Relaxed structures from a DFT study of Cl on O's site next to interstitial F in ZrO2 (P21/c); on the O site with 3 Zr at 2.05 to 2.16 Å

They can include metastable forms, forms that only their symmetry keeps from distorting, and reference structures, such as a clean host or a free molecule. Many lattices were held, and may come from another functional. Learned potentials proposed many of the starting structures, and made any amorphous part.

A supercell with the defect (1 Cl, 1 F, 95 O and 48 Zr atoms), relaxed in r2SCAN:
145
Lattice="-4.2917 -10.4497 -5.2508 4.2917 -10.4497 5.2508 -11.1685 5.2249 5.2802" pbc="T T T"
Zr -3.383 -10.235 -3.733
O -4.988 -9.161 -2.754
O -4.489 -11.788 -2.497
O -4.531 -6.638 -2.531
O -2.644 -14.793 -1.816
O -7.738 -9.555 -1.832
O -2.647 -9.597 -1.812
O -2.878 -4.627 -1.72
Zr -6.098 -5.513 -1.525
Zr -6.057 -10.709 -1.45
Zr -3.819 -13.289 -1.087
Zr -8.97 -8.088 -1.104
Zr -3.829 -8.082 -1.1
O -2.095 -17.4 -0.806
O -2.098 -12.182 -0.805
O -7.259 -6.983 -0.78
O -2.061 -7.048 -0.835
O -12.416 -6.939 -0.775
O -7.311 -12.103 -0.62
O -0.188 -19.581 -0.126
O -5.4 -14.407 -0.107
O -0.253 -14.402 -0.111
O -10.54 -9.17 -0.104
O -5.389 -9.186 -0.08
O -0.238 -9.189 -0.124
O -10.551 -3.958 -0.086
O -5.489 -4.018 -0.083
O -0.227 -4.002 -0.085
O -4.909 -11.736 0.15
O -10.062 -6.5 0.133
O -4.907 -6.514 0.118
O -3.072 -3.448 0.699
O -3.067 -13.948 0.817
O -8.195 -8.749 0.825
O -3.064 -8.723 0.827
O -13.354 -3.484 0.856
O -8.24 -3.484 0.85
Zr -1.342 -18.085 1.102
Zr -1.342 -12.834 1.087
Zr -11.641 -7.622 1.12
Zr -6.483 -7.622 1.13
Zr -1.335 -7.635 1.107
Zr -11.624 -2.393 1.143
Zr -6.498 -12.841 1.162
Zr -6.525 -2.387 1.159
Zr -1.349 -2.375 1.163
Zr -4.261 -15.461 1.534
Zr 0.891 -15.49 1.53
Zr -4.249 -10.231 1.549
Zr 0.936 -10.195 1.463
Zr -9.407 -5.021 1.548
Zr -4.241 -5.002 1.523
Zr 0.9 -5.007 1.514
Zr -4.143 0.15 1.524
Zr -9.396 -10.233 1.562
O -2.548 -16.572 1.823
O -2.523 -11.33 1.822
O -12.835 -6.113 1.846
O -7.671 -6.103 1.833
O -2.515 -6.084 1.793
O -7.696 -0.881 1.841
O -7.699 -11.358 1.914
O -2.686 -1.195 2.168
O -0.762 -14.351 2.508
O -5.82 -14.346 2.54
O -10.973 -9.101 2.536
O -5.825 -9.101 2.542
O -0.672 -9.108 2.507
O -10.978 -3.889 2.539
O -5.816 -3.886 2.528
O -0.685 -3.851 2.509
O -5.773 1.303 2.492
O -0.185 -11.81 2.747
O -5.325 -6.553 2.745
O -0.199 -6.554 2.747
O -5.343 -17.043 2.757
O -10.5 -11.773 2.776
O -5.341 -11.792 2.777
O -10.498 -6.572 2.764
O -10.519 -1.337 2.773
O -5.373 -1.347 2.77
O 1.704 -9.469 3.32
O -3.456 -4.288 3.398
O -8.613 0.926 3.445
O -8.623 -14.775 3.453
O -3.509 -14.821 3.46
Cl 2.557 -12.796 3.538
O -8.653 -9.578 3.486
O -3.49 -9.572 3.451
O -8.65 -4.357 3.477
Zr -6.915 -15.903 3.749
Zr -1.768 -10.665 3.735
Zr -12.071 -5.446 3.75
Zr -1.77 -5.439 3.736
Zr -6.91 -0.201 3.738
Zr -12.076 -10.661 3.76
Zr -6.907 -10.654 3.775
Zr -6.92 -5.44 3.757
Zr -12.123 -0.24 3.775
Zr 0.221 -13.388 4.131
Zr 0.463 -8.045 4.145
Zr -4.68 -13.289 4.175
Zr -9.786 -13.241 4.177
Zr -9.833 -8.058 4.18
Zr -4.681 -8.044 4.168
Zr -9.835 -2.81 4.159
Zr -4.667 -2.814 4.175
Zr -9.848 2.402 4.173
O -8.078 -7.01 4.428
O -2.95 -6.948 4.441
O -8.102 -1.713 4.442
O -8.087 -12.166 4.499
O -2.945 -12.202 4.452
O -1.075 -9.214 5.122
O -6.257 -9.156 5.17
O -6.243 -3.939 5.152
F 2.02 -10.996 5.251
O -0.639 -11.787 5.378
O -10.928 -11.713 5.396
O -5.765 -11.71 5.397
O -10.924 -6.494 5.387
O -5.756 -6.491 5.37
O -0.625 -6.498 5.371
O -10.948 -1.277 5.392
O -5.78 -1.255 5.398
O -10.978 3.947 5.399
O -9.106 -8.694 6.132
O -3.899 -8.727 6.056
O 1.202 -8.68 6.084
O -3.896 -3.532 6.067
O -9.121 -3.381 6.066
O -9.077 1.736 6.082
Zr -7.365 -7.588 6.385
Zr -2.172 -7.646 6.366
Zr -7.354 -2.364 6.359
Zr -5.115 -10.21 6.797
O -8.382 -5.831 6.841
Zr -5.092 -5.021 6.785
O -8.528 -11.301 7.08
O -3.367 -6.125 7.083
O -8.528 -0.852 7.085
O -6.641 -9.128 7.777
O -6.647 -3.83 7.788
O -6.153 -6.519 8.007
Zr -7.73 -5.257 8.948
